Relaxed crystal structures

Li2TeS3 (P21/c), relaxed in HSE06:
{"group": "P2_1/c", "cell": {"a": 5.412, "b": 11.562, "c": 7.893, "beta": 91.63}, "sites": [["Li", "4e", 0.2361, 0.0859, 0.3706], ["Li", "4e", 0.2595, 0.7257, 0.3525], ["Te", "4e", 0.2814, 0.0887, 0.8181], ["S", "4e", 0.2281, 0.2443, 0.6251], ["S", "4e", 0.2551, 0.5695, 0.1319], ["S", "4e", 0.286, 0.6003, 0.6361]]}

Li2SiS3 (Cmc21), relaxed in HSE06:
{"group": "Cmc2_1", "cell": {"a": 11.626, "b": 6.761, "c": 5.965}, "sites": [["Li", "8b", 0.1655, 0.3465, 0.99], ["Si", "4a", 0, 0.1635, 0.4771], ["S", "8b", 0.1514, 0.3063, 0.3905], ["S", "4a", 0, 0.1392, 0.8488]]}

Cu2SiS3 (Cmc21), relaxed in HSE06:
{"group": "Cmc2_1", "cell": {"a": 11.017, "b": 6.425, "c": 6.057}, "sites": [["Cu", "8b", 0.161, 0.3374, 0.995], ["Si", "4a", 0, 0.1679, 0.4657], ["S", "8b", 0.1597, 0.3199, 0.3735], ["S", "4a", 0, 0.1506, 0.8356]]}

Cd2ZnS3 (Cmc21), relaxed in HSE06:
{"group": "Cmc2_1", "cell": {"a": 12.169, "b": 7.029, "c": 6.589}, "sites": [["Cd", "8b", 0.1634, 0.3298, 0.997], ["Zn", "4a", 0, 0.1608, 0.4966], ["S", "8b", 0.1574, 0.324, 0.3838], ["S", "4a", 0, 0.147, 0.8554]]}

HgZn2S3 (Cmc21), relaxed in HSE06:
{"group": "Cmc2_1", "cell": {"a": 11.831, "b": 6.836, "c": 6.453}, "sites": [["Zn", "8b", 0.1697, 0.3361, 0], ["Hg", "4a", 0, 0.1751, 0.4998], ["S", "8b", 0.1778, 0.3447, 0.3652], ["S", "4a", 0, 0.1869, 0.8965]]}

Ca2SnS3 (P21/c), relaxed in HSE06:
{"group": "P2_1/c", "cell": {"a": 5.788, "b": 12.188, "c": 8.16, "beta": 89.26}, "sites": [["Ca", "4e", 0.2503, 0.082, 0.3748], ["Ca", "4e", 0.2597, 0.7449, 0.3801], ["Sn", "4e", 0.2539, 0.086, 0.8652], ["S", "4e", 0.2419, 0.2478, 0.6278], ["S", "4e", 0.251, 0.5852, 0.1218], ["S", "4e", 0.2976, 0.5897, 0.6402]]}

Ca2SnS3 (P-3m1), relaxed in HSE06:
{"group": "P-3m1", "cell": {"a": 4.061, "c": 10.035}, "sites": [["Sn", "1a", 0, 0, 0], ["Ca", "2d", "1/3", "2/3", 0.6629], ["S", "2d", "1/3", "2/3", 0.175], ["S", "1b", 0, 0, 0.5]]}

In2GaS3 (Cm), relaxed in HSE06:
{"group": "Cm", "cell": {"a": 6.579, "b": 11.396, "c": 9.158, "beta": 104.27}, "sites": [["Ga", "2a", 0.05, 0, 0.15], ["Ga", "2a", 0.9523, 0, 0.864], ["In", "4b", 0.0545, 0.3333, 0.1628], ["In", "4b", 0.9478, 0.3334, 0.8515], ["S", "2a", 0.4042, 0, 0.2832], ["S", "2a", 0.2151, 0, 0.7309], ["S", "4b", 0.9416, 0.1543, 0.2833], ["S", "4b", 0.7522, 0.1543, 0.7308]]}

InGa2S3 (Cm), relaxed in HSE06:
{"group": "Cm", "cell": {"a": 6.41, "b": 11.103, "c": 9.064, "beta": 104.06}, "sites": [["In", "2a", 0.052, 0, 0.155], ["In", "2a", 0.9446, 0, 0.8431], ["Ga", "4b", 0.0468, 0.3334, 0.1404], ["Ga", "4b", 0.9496, 0.3333, 0.8573], ["S", "2a", 0.4511, 0, 0.268], ["S", "2a", 0.266, 0, 0.7298], ["S", "4b", 0.9104, 0.1801, 0.2678], ["S", "4b", 0.7257, 0.1801, 0.73]]}

InGa2S3 (Cm), relaxed in r2SCAN:
{"group": "Cm", "cell": {"a": 6.411, "b": 11.101, "c": 8.42, "beta": 104.75}, "sites": [["In", "2a", 0.057, 0, 0.168], ["In", "2a", 0.9442, 0, 0.8319], ["Ga", "4b", 0.0501, 0.3336, 0.1508], ["Ga", "4b", 0.9485, 0.3334, 0.8469], ["S", "2a", 0.4591, 0, 0.29], ["S", "2a", 0.2632, 0, 0.708], ["S", "4b", 0.9154, 0.1807, 0.2887], ["S", "4b", 0.7224, 0.1804, 0.7096]]}

HgBe2S3 (Cmc21), relaxed in HSE06:
{"group": "Cmc2_1", "cell": {"a": 10.963, "b": 6.341, "c": 5.983}, "sites": [["Be", "8b", 0.1733, 0.3414, 0], ["Hg", "4a", 0, 0.1802, 0.4991], ["S", "8b", 0.1927, 0.3564, 0.3557], ["S", "4a", 0, 0.2164, 0.9216]]}
